Relaxed surfaces of Li2TiBr6 (R-3)

Miller indices refer to the conventional cell with roughly a = 6.5 Å, c = 18.0 Å. A slab's termination, or an adsorbate's site, needn't be the most stable one. Unless it was free, the lattice is the bulk crystal's, which may come from another functional.

A (0001) slab (18 Br, 6 Li and 3 Ti atoms), relaxed in r2SCAN+rVV10:
27
Lattice="6.4265 0 0 -3.2132 5.5655 0 0 0 29.6271" pbc="T T F"
Br -1.01 1.758 7.179
Br 2.196 3.812 7.179
Br -1.186 5.561 7.179
Li 3.213 1.855 8.642
Ti 0 0 8.668
Li 0 3.71 8.661
Br 4.396 0.009 10.145
Br 1.023 1.754 10.145
Br 4.221 3.803 10.145
Br -1.025 1.959 13.332
Br 2.03 3.698 13.332
Br -1.004 5.474 13.332
Li 0 0 14.797
Li 3.213 1.855 14.83
Ti 0 3.71 14.814
Br 1.004 1.947 16.296
Br -2.03 3.723 16.296
Br 1.025 5.462 16.296
Br 2.191 0.101 19.482
Br 5.244 1.847 19.482
Br 2.205 3.618 19.482
Li 0 0 20.985
Ti 3.213 1.855 20.959
Li 0 3.71 20.966
Br 4.223 0.098 22.448
Br 1.186 1.859 22.448
Br 4.23 3.609 22.448

A (10-17) slab (30 Br, 10 Li and 5 Ti atoms), relaxed in r2SCAN+rVV10:
45
Lattice="6.4265 0 0 -3.2132 14.307 0 0 0 28.1561" pbc="T T F"
Br -2.051 13.105 7.233
Br 4.494 0.544 7.819
Br 1.068 2.087 8.639
Li 0.053 12.809 8.629
Ti -3.167 14.118 9.204
Br 4.253 4.064 9.541
Br 2.169 11.963 9.76
Li 3.253 1.659 10.014
Br 1.202 5.638 10.301
Br -1.182 13.606 10.666
Li 0.029 3.27 10.787
Br 4.232 7.258 11.067
Br 5.422 0.875 11.275
Ti 3.232 5.01 11.647
Br 1.012 9.144 11.979
Br 2.226 2.788 12.222
Li 0.008 6.72 12.433
Br -2.041 10.721 12.756
Br 5.264 4.393 12.969
Li 3.224 8.389 13.261
Br 0.998 12.338 13.503
Br 2.208 5.981 13.731
Ti 0 10.103 14.078
Br -2.208 14.226 14.425
Br -0.998 7.869 14.653
Li 3.203 11.818 14.895
Br 4.376 1.507 15.187
Br 2.041 9.486 15.4
Li -0.008 13.487 15.723
Br 0.988 3.112 15.934
Br -1.012 11.063 16.177
Ti -0.019 0.89 16.509
Br 4.218 5.025 16.881
Br 2.194 12.949 17.09
Li 3.184 2.63 17.369
Br 1.182 6.601 17.49
Br 2.011 0.262 17.855
Li -0.039 4.241 18.142
Br 4.257 8.244 18.396
Br 5.387 1.836 18.615
Ti 3.167 6.089 18.952
Br 2.145 3.813 19.517
Li -0.053 7.398 19.528
Br 5.146 5.356 20.337
Br 2.051 7.102 20.923

A (01-15) slab (24 Br, 8 Li and 4 Ti atoms), relaxed in r2SCAN+rVV10:
36
Lattice="6.4265 0 0 3.2132 11.0494 0 0 0 28.1363" pbc="T T F"
Br 5.304 10.641 7.213
Br 8.386 8.985 8.056
Li 6.407 0.072 8.538
Br 5.376 7.595 9.085
Ti 6.412 9.927 9.318
Br 4.305 1.079 9.557
Br 2.206 5.757 10.266
Li 3.202 8.213 10.403
Br 4.427 10.664 10.68
Br 5.249 4.314 11.265
Li 6.42 6.721 11.371
Br 7.446 9.162 11.521
Br 2.2 2.838 12.255
Ti 3.213 5.133 12.502
Br 4.235 7.41 12.742
Br 5.422 1.097 13.433
Li 6.435 3.57 13.546
Br 7.606 5.961 13.702
Br 5.247 10.647 14.435
Li 3.205 1.989 14.59
Br 4.218 4.462 14.704
Br 8.618 9.198 15.395
Ti 6.427 0.426 15.634
Br 1.013 2.721 15.881
Br 5.407 7.446 16.615
Li 6.433 9.887 16.765
Br 4.39 1.245 16.871
Br 2 5.944 17.457
Li 3.225 8.395 17.733
Br 4.221 10.851 17.87
Br 5.335 4.48 18.58
Ti 6.441 6.681 18.819
Br 7.477 9.013 19.051
Li 3.232 5.486 19.598
Br 4.467 7.623 20.081
Br 7.549 5.967 20.924

A (11-29) slab (42 Br, 14 Li and 7 Ti atoms), relaxed in r2SCAN+rVV10:
63
Lattice="11.131 0 0 -1.8552 11.3566 0 0 0 28.455" pbc="T T F"
Br 1.827 9.777 7.221
Br 9.33 9.809 7.221
Br 3.794 6.746 8.817
Br 7.344 6.746 8.815
Br -0.002 7.143 8.767
Ti 0.012 9.802 8.915
Li 7.693 9.249 9.043
Li 3.453 9.247 9.057
Br 1.901 0.79 9.206
Br 5.559 4.246 10.534
Br 5.575 9.339 10.503
Ti 5.568 6.733 10.612
Li 1.744 6.836 10.619
Li 9.39 6.84 10.621
Br 9.39 4.141 10.666
Br 1.762 4.16 10.692
Br 1.74 9.47 10.815
Br 9.397 9.5 10.804
Br -0.004 1.575 12.34
Br 3.809 1.419 12.446
Br 7.319 1.39 12.423
Li 7.439 4.065 12.45
Br 3.837 6.805 12.403
Br 7.305 6.784 12.394
Ti 0.002 4.09 12.482
Li 3.7 4.089 12.489
Br 0.007 6.589 12.635
Br 3.697 10.174 14.096
Li 1.838 1.33 14.228
Ti 5.565 1.34 14.228
Li 9.293 1.351 14.227
Br -0.08 10.014 14.197
Br 7.516 10.033 14.174
Br 1.76 4.004 14.281
Br 9.356 4.024 14.258
Br 5.579 3.864 14.359
Br 9.269 7.448 15.82
Br 3.812 1.291 16.032
Br 7.322 1.262 16.009
Li 5.575 9.949 15.966
Ti 9.274 9.948 15.973
Li 1.837 9.972 16.005
Br 0.004 1.106 16.115
Br 5.439 7.232 16.052
Br 1.97 7.254 16.061
Br 7.536 4.568 17.64
Br -0.121 4.538 17.651
Li -0.114 7.197 17.834
Li 7.532 7.202 17.836
Ti 3.707 7.304 17.843
Br -0.114 9.897 17.789
Br 7.514 9.877 17.763
Br 3.717 9.791 17.921
Br 3.701 4.698 17.952
Br 9.23 1.891 19.249
Li 1.583 4.788 19.412
Li 5.823 4.791 19.398
Ti 9.264 4.235 19.54
Br 1.932 7.291 19.64
Br 5.482 7.292 19.638
Br 9.277 6.894 19.688
Br -0.054 4.229 21.234
Br 7.449 4.26 21.234

A (10-14) slab (24 Br, 8 Li and 4 Ti atoms), relaxed in r2SCAN+rVV10:
36
Lattice="6.4265 0 0 0 9.5454 0 0 0 29.6658" pbc="T T F"
Br 1.139 8.987 7.164
Br 4.469 0.974 8.18
Li 3.24 8.34 8.437
Br 5.358 7.227 9.307
Ti 0.02 9.451 9.334
Br 1.042 2.254 9.372
Li 3.221 1.485 10.601
Br 2.005 8.579 10.611
Br 4.226 3.92 10.746
Br 5.396 0.399 11.605
Li 0.009 2.832 11.761
Br 1.173 5.234 11.882
Br 2.211 2.011 13.025
Ti 3.213 4.316 13.03
Br 4.212 6.628 13.023
Br 5.247 3.385 14.147
Li 6.421 5.779 14.215
Br 1.02 8.242 14.378
Br 2.193 4.738 15.287
Br 4.393 0.05 15.519
Li 3.219 7.201 15.451
Br 1.002 1.424 16.641
Br 5.428 6.352 16.643
Ti 0 8.664 16.636
Br 2.041 7.746 17.784
Li 3.205 0.602 17.905
Br 4.243 3.036 18.06
Br 5.414 9.06 18.92
Li 6.419 1.95 19.065
Br 1.209 4.4 19.055
Br 2.171 1.181 20.294
Ti 3.194 3.529 20.332
Br 4.282 5.753 20.359
Li 6.4 4.639 21.229
Br 5.17 2.46 21.485
Br 2.074 3.993 22.502

A (11-29) slab (42 Br, 14 Li and 7 Ti atoms), relaxed in r2SCAN+rVV10:
63
Lattice="11.131 0 0 -1.8552 11.3566 0 0 0 28.6284" pbc="T T F"
Br 5.727 1.429 7.385
Br 9.124 1.465 7.412
Br 1.859 2.152 7.832
Br 5.573 9.677 8.66
Ti 7.422 0.672 8.919
Li 0.095 1.042 9.005
Li 3.626 1.019 8.977
Br 1.756 9.702 9.027
Br 9.39 9.724 9.029
Br -0.007 7.079 10.636
Br 3.814 6.868 10.71
Br 7.328 6.875 10.725
Br 5.731 0.937 10.761
Br 9.102 0.92 10.777
Ti 0.007 9.624 10.847
Li 3.633 9.551 10.845
Li 7.501 9.553 10.839
Br 1.885 0.691 11.139
Br 5.566 4.289 12.389
Br 1.755 4.118 12.508
Br 9.368 4.16 12.527
Li 1.829 6.779 12.485
Ti 5.56 6.8 12.521
Li 9.311 6.818 12.523
Br 5.566 9.333 12.623
Br 1.775 9.427 12.639
Br 9.359 9.46 12.635
Br -0.031 1.563 14.175
Br 3.823 1.391 14.312
Br 7.322 1.388 14.321
Ti 0 4.068 14.314
Li 3.718 4.066 14.307
Li 7.413 4.07 14.322
Br 3.809 6.748 14.307
Br 7.307 6.745 14.316
Br 0.031 6.573 14.453
Br -0.083 10.032 15.993
Br 7.501 10.065 15.989
Br 3.71 10.16 16.005
Li 1.82 1.318 16.106
Ti 5.571 1.336 16.108
Li 9.302 1.357 16.143
Br 1.763 3.976 16.102
Br 9.376 4.018 16.121
Br 5.565 3.847 16.239
Br 9.246 7.445 17.489
Li 1.774 9.939 17.789
Li 5.643 9.941 17.784
Ti 9.269 9.868 17.781
Br 3.803 1.261 17.904
Br 7.317 1.267 17.918
Br 2.029 7.216 17.851
Br 5.4 7.199 17.868
Br 0.007 1.057 17.993
Li -0.095 7.093 19.623
Br -0.115 9.768 19.6
Br 7.52 9.79 19.601
Li 7.505 7.117 19.651
Ti 3.709 7.464 19.71
Br 3.703 9.815 19.969
Br 9.272 5.983 20.797
Br 2.007 6.671 21.216
Br 5.404 6.707 21.243

A (0001) slab (24 Br, 8 Li and 4 Ti atoms), relaxed in r2SCAN+rVV10 with the first 12 atoms held:
36
Lattice="6.4265 0 0 -3.2132 5.5655 0 0 0 35.6312" pbc="T T F"
Li 0 0 14.793
Li 3.213 1.855 14.834
Ti 0 3.71 14.814
Br 0.998 1.95 16.273
Br -2.024 3.726 16.273
Br 1.026 5.455 16.273
Br 2.187 0.111 19.358
Br 5.237 1.839 19.358
Br 2.215 3.616 19.358
Li 0 0 20.838
Ti 3.213 1.855 20.818
Li 0 3.71 20.797
Br -1.011 1.759 7.168
Br 2.196 3.811 7.168
Br -1.185 5.562 7.168
Li 3.213 1.855 8.631
Li 0 3.71 8.648
Ti 0 0 8.657
Br 4.396 0.008 10.133
Br 1.022 1.755 10.133
Br 4.222 3.803 10.133
Br -1.027 1.959 13.324
Br 2.031 3.697 13.324
Br -1.004 5.476 13.324
Br 4.217 0.09 22.307
Br 1.183 1.869 22.307
Br 4.24 3.607 22.307
Br -1.009 1.762 25.498
Br 2.191 3.811 25.498
Br -1.183 5.558 25.498
Ti 0 0 26.974
Li 3.213 1.855 26.984
Li 0 3.71 27
Br 4.398 0.004 28.463
Br 1.018 1.755 28.463
Br 4.224 3.807 28.463
